Relaxed point defects in W3Sc6C6Sn2 (P-31m)

Each is one defect in a periodic cell, named by the atoms that it adds and removes. Nearby atoms may have rearranged, and its site needn't be the most stable one. Unless it was free, the lattice is the bulk crystal's, which may come from another functional.

One interstitial He atom (C6HeSc6Sn2W3), relaxed in r2SCAN with the lattice free:
18
Lattice="-2.7885 -4.8301 0.0004 -5.5769 0 0.0007 0.0014 0 -9.7665" pbc="T T T"
C -7.447 -3.242 -8.648
C -4.658 -1.591 -8.649
C -1.834 -0.002 -8.649
Sc -3.744 -3.175 -7.482
Sc -6.532 -1.659 -7.482
Sc -3.663 -0.002 -7.483
He -5.57 -0.002 -6.128
Sn -5.575 -3.225 -4.973
Sn -2.786 -1.609 -4.973
Sc -1.847 -3.201 -2.502
Sc -4.636 -1.633 -2.502
Sc -1.884 -0.002 -2.501
C -3.721 -3.218 -1.319
C -6.509 -1.616 -1.319
C -3.714 -0.002 -1.319
W -5.577 -3.222 -0.104
W -2.789 -1.612 -0.105
W -5.577 -0.002 -0.097
